Relaxed structures from a DFT study of Mg on Al's site next to N on O's site in LaAlO3 (R-3c)

They can include metastable forms, forms that only their symmetry keeps from distorting, and reference structures, such as a clean host or a free molecule. Many lattices were held, and may come from another functional. Learned potentials proposed many of the starting structures, and made any amorphous part.

A supercell with the defect (15 Al, 16 La, 1 Mg, 1 N and 47 O atoms, charge +3, net moment 1 μB), relaxed in HSE06:
80
Lattice="0 -6.1994 8.7408 -5.3688 3.0997 8.7408 -5.3688 -3.0997 -8.7408" pbc="T T T"
La -5.423 -3.06 -5.484
O -6.693 -2.432 -3.368
O -3.996 -2.407 -3.334
O -5.413 -4.74 -3.149
Al -5.392 -3.071 -2.177
O -5.441 -1.463 -1.215
La -5.417 -6.227 -1.051
La -7.993 -1.494 -1.128
La -2.718 -1.527 -1.05
O -6.714 -3.799 -1.036
O -4.014 -3.763 -1.041
Al -8.049 -4.622 0.02
Al -2.678 -4.642 0.026
O -6.748 -5.631 0.926
O -9.447 -0.97 0.916
O -4.05 -5.459 1.05
La -5.328 -3.126 1.041
O -4.019 -0.841 0.988
O -1.354 -0.814 1.04
O -5.266 -7.848 1.225
O -2.64 -3.176 1.221
O -6.668 -0.825 1.156
O -7.806 -3.158 1.407
Al -8.192 -1.463 2.074
Al -5.397 -6.177 2.163
Al -2.684 -1.537 2.176
O -5.586 -4.532 3.012
La -5.161 0.18 3.006
O -8.156 0.071 3.115
O -2.698 0.119 3.144
O -6.703 -6.929 3.306
La -8.069 -4.716 3.284
La -2.695 -4.646 3.267
O -4.067 -2.154 3.282
O -1.317 -2.191 3.343
O -4.037 -6.777 3.373
O -9.299 -2.288 3.365
Al -2.769 -7.744 4.266
Al -8.037 -7.737 4.381
Mg -5.284 -3.223 4.386
Al -0.044 -3.128 4.368
N -6.141 -1.068 4.875
O -3.967 -4.211 5.34
O -6.506 0.156 5.296
O -9.471 -3.976 5.431
O -1.379 -3.938 5.407
O -6.844 -3.806 5.412
La -2.582 -1.529 5.441
La -5.379 -6.202 5.456
O -3.992 0.729 5.489
O -2.442 -6.487 5.617
O -7.977 -6.256 5.553
La -8.393 -1.691 5.621
O -5.236 -1.552 5.714
Al -2.681 -4.664 6.548
Al -8.066 -4.647 6.555
Al -5.23 0.107 6.79
O -5.569 1.723 7.438
O -2.864 -2.952 7.469
O -4.004 -5.418 7.646
O -8.135 -3.046 7.608
O -9.388 -5.398 7.682
O -6.706 -5.319 7.717
O -6.649 -0.721 7.739
O -1.346 -5.211 7.76
La -5.385 -3.171 7.755
O -3.968 -0.492 7.894
Al -5.353 -6.201 8.692
Al -0.019 -6.193 8.718
La -8.092 -4.597 9.793
O -5.274 -4.642 9.823
La -2.633 -4.625 9.791
O -6.739 -2.443 9.795
O -4.041 -2.3 9.821
La -5.425 -0.018 9.899
Al -5.376 -3.06 10.927
O -5.458 -1.475 11.926
O -6.682 -3.913 12.058
O -4.034 -3.777 12.08
La -5.355 -3.036 14.189

A supercell with the defect (15 Al, 16 La, 1 Mg, 1 N and 47 O atoms, charge +3, net moment 1 μB), relaxed in PBEsol:
80
Lattice="0 -6.1994 8.7408 -5.3688 3.0997 8.7408 -5.3688 -3.0997 -8.7408" pbc="T T T"
La -5.416 -3.061 -5.478
O -6.704 -2.446 -3.367
O -4.005 -2.411 -3.342
O -5.416 -4.747 -3.139
Al -5.392 -3.072 -2.178
O -5.439 -1.457 -1.224
La -5.415 -6.226 -1.051
La -7.993 -1.496 -1.122
O -6.706 -3.795 -1.024
O -4.01 -3.756 -1.037
La -2.717 -1.528 -1.046
Al -8.047 -4.623 0.021
Al -2.679 -4.644 0.028
O -6.751 -5.647 0.927
O -9.45 -0.987 0.913
O -4.054 -5.472 1.037
La -5.327 -3.125 1.038
O -4.021 -0.854 0.99
O -1.357 -0.827 1.023
O -6.666 -0.841 1.149
O -5.268 -7.861 1.245
O -2.643 -3.185 1.234
O -7.813 -3.174 1.406
Al -8.184 -1.47 2.08
Al -5.394 -6.179 2.166
Al -2.678 -1.536 2.176
O -5.582 -4.515 2.994
La -5.152 0.178 3.015
O -8.155 0.083 3.099
O -2.684 0.132 3.125
O -6.691 -6.913 3.329
La -8.065 -4.716 3.288
La -2.695 -4.647 3.271
O -1.305 -2.177 3.341
O -4.052 -2.139 3.305
O -4.027 -6.764 3.379
O -9.289 -2.286 3.377
Al -2.756 -7.75 4.276
Al -8.035 -7.737 4.381
Mg -5.294 -3.211 4.381
Al -0.041 -3.125 4.366
N -6.174 -1.059 4.848
O -3.981 -4.217 5.34
O -6.536 0.186 5.29
O -9.476 -3.983 5.437
O -1.387 -3.944 5.392
O -6.853 -3.819 5.396
La -2.592 -1.531 5.44
La -5.376 -6.203 5.457
O -4.005 0.712 5.463
O -2.445 -6.483 5.634
O -7.988 -6.269 5.571
La -8.388 -1.695 5.628
O -5.266 -1.553 5.711
Al -2.679 -4.668 6.547
Al -8.067 -4.65 6.559
Al -5.236 0.109 6.777
O -5.565 1.737 7.421
O -2.861 -2.946 7.455
O -8.124 -3.043 7.603
O -9.381 -5.387 7.702
O -3.997 -5.409 7.663
O -6.702 -5.313 7.72
O -6.651 -0.709 7.744
O -1.338 -5.199 7.764
La -5.381 -3.173 7.753
O -3.965 -0.489 7.884
Al -5.354 -6.203 8.698
Al -0.017 -6.193 8.72
La -8.09 -4.598 9.797
O -5.278 -4.648 9.831
La -2.636 -4.627 9.79
O -6.742 -2.45 9.794
O -4.046 -2.31 9.805
La -5.419 -0.019 9.897
Al -5.374 -3.061 10.927
O -5.449 -1.467 11.916
O -6.671 -3.9 12.074
O -4.025 -3.768 12.079
La -5.355 -3.033 14.185

A supercell with the defect (15 Al, 16 La, 1 Mg, 1 N and 47 O atoms, charge +3, net moment 1 μB), relaxed in RPBE:
80
Lattice="0 -6.1994 8.7408 -5.3688 3.0997 8.7408 -5.3688 -3.0997 -8.7408" pbc="T T T"
La -5.413 -3.063 -5.477
O -6.703 -2.437 -3.361
O -4 -2.403 -3.328
O -5.415 -4.738 -3.152
Al -5.394 -3.072 -2.175
O -5.441 -1.464 -1.213
La -5.416 -6.226 -1.051
La -7.995 -1.498 -1.122
La -2.718 -1.532 -1.051
O -6.711 -3.803 -1.032
O -4.016 -3.765 -1.035
Al -8.046 -4.625 0.021
Al -2.68 -4.646 0.029
O -6.747 -5.641 0.93
O -9.444 -0.983 0.918
La -5.326 -3.122 1.046
O -4.012 -0.845 0.985
O -1.349 -0.819 1.036
O -4.049 -5.462 1.053
O -5.258 -7.856 1.237
O -2.636 -3.177 1.221
O -6.66 -0.836 1.163
O -7.806 -3.169 1.401
Al -8.18 -1.472 2.085
Al -5.392 -6.181 2.168
Al -2.676 -1.537 2.174
O -5.589 -4.522 3.01
La -5.153 0.177 3.009
O -8.155 0.071 3.114
O -2.687 0.119 3.141
O -6.691 -6.927 3.318
La -8.067 -4.711 3.289
La -2.697 -4.645 3.272
O -4.067 -2.151 3.283
O -1.311 -2.19 3.34
O -4.027 -6.772 3.381
O -9.284 -2.298 3.373
Al -2.751 -7.755 4.281
Al -8.033 -7.737 4.381
Mg -5.3 -3.204 4.379
Al -0.041 -3.128 4.367
N -6.193 -1.045 4.83
O -3.981 -4.194 5.344
O -6.55 0.213 5.287
O -9.478 -3.983 5.441
O -1.385 -3.935 5.401
O -6.852 -3.802 5.406
La -2.594 -1.535 5.442
La -5.374 -6.2 5.456
O -4.007 0.727 5.47
O -2.444 -6.473 5.626
O -7.981 -6.26 5.558
La -8.387 -1.695 5.63
O -5.268 -1.542 5.688
Al -2.679 -4.669 6.546
Al -8.068 -4.652 6.56
Al -5.241 0.106 6.771
O -5.57 1.726 7.434
O -2.863 -2.953 7.465
O -4.002 -5.415 7.649
O -8.131 -3.052 7.614
O -9.382 -5.402 7.692
O -6.704 -5.32 7.717
La -5.382 -3.168 7.742
O -6.657 -0.725 7.726
O -1.34 -5.206 7.764
O -3.97 -0.503 7.875
Al -5.353 -6.202 8.695
Al -0.016 -6.193 8.722
La -8.086 -4.603 9.802
O -5.278 -4.643 9.823
La -2.635 -4.627 9.792
O -6.738 -2.442 9.796
O -4.043 -2.302 9.812
La -5.417 -0.018 9.895
Al -5.373 -3.06 10.926
O -5.451 -1.474 11.924
O -6.674 -3.908 12.065
O -4.022 -3.772 12.075
La -5.352 -3.041 14.186

A supercell with the defect (15 Al, 16 La, 1 Mg, 1 N and 47 O atoms, charge +3, net moment 1 μB), relaxed in r2SCAN:
80
Lattice="0 -6.1994 8.7408 -5.3688 3.0997 8.7408 -5.3688 -3.0997 -8.7408" pbc="T T T"
La -5.425 -3.064 -5.482
O -6.69 -2.401 -3.35
O -3.99 -2.367 -3.291
O -5.405 -4.707 -3.197
Al -5.393 -3.069 -2.175
O -5.452 -1.489 -1.172
La -5.417 -6.229 -1.053
O -6.72 -3.835 -1.068
La -7.993 -1.5 -1.122
La -2.723 -1.528 -1.055
O -4.028 -3.788 -1.044
Al -8.046 -4.626 0.024
Al -2.679 -4.647 0.023
O -6.735 -5.604 0.943
O -9.438 -0.944 0.926
La -5.323 -3.129 1.048
O -4.002 -0.813 0.988
O -4.037 -5.422 1.091
O -1.34 -0.779 1.083
O -5.249 -7.82 1.186
O -2.621 -3.148 1.172
O -6.667 -0.795 1.182
O -7.801 -3.137 1.366
Al -8.19 -1.464 2.08
Al -5.394 -6.182 2.166
Al -2.682 -1.538 2.174
La -5.158 0.179 3.002
O -5.598 -4.563 3.062
O -4.088 -2.192 3.232
O -8.174 0.034 3.165
O -2.707 0.08 3.197
O -6.708 -6.971 3.272
La -8.072 -4.717 3.283
La -2.695 -4.646 3.271
O -9.312 -2.329 3.33
O -1.336 -2.23 3.335
O -4.043 -6.807 3.368
Al -2.762 -7.752 4.273
Al -8.034 -7.738 4.383
Mg -5.29 -3.211 4.388
Al -0.042 -3.132 4.365
N -6.167 -1.041 4.85
O -6.519 0.206 5.298
O -3.955 -4.16 5.355
O -9.463 -3.964 5.432
O -1.364 -3.906 5.446
O -7.958 -6.228 5.517
La -5.377 -6.194 5.452
O -6.831 -3.768 5.452
La -2.58 -1.539 5.451
O -3.997 0.774 5.515
O -2.436 -6.451 5.584
La -8.385 -1.682 5.618
O -5.218 -1.519 5.665
Al -2.676 -4.669 6.551
Al -8.069 -4.647 6.557
Al -5.239 0.099 6.78
O -2.859 -2.987 7.516
O -5.584 1.689 7.484
O -9.396 -5.436 7.646
O -4.016 -5.446 7.611
O -8.166 -3.071 7.638
O -6.713 -5.334 7.713
La -5.385 -3.159 7.73
O -6.659 -0.771 7.691
O -1.353 -5.243 7.756
O -3.976 -0.533 7.869
Al -5.353 -6.198 8.691
Al -0.019 -6.193 8.721
La -8.087 -4.602 9.799
O -5.263 -4.627 9.801
La -2.633 -4.621 9.792
O -6.729 -2.426 9.792
O -4.034 -2.274 9.849
La -5.423 -0.015 9.893
Al -5.377 -3.061 10.922
O -6.692 -3.94 12.024
O -5.473 -1.502 11.954
O -4.031 -3.79 12.07
La -5.348 -3.043 14.195
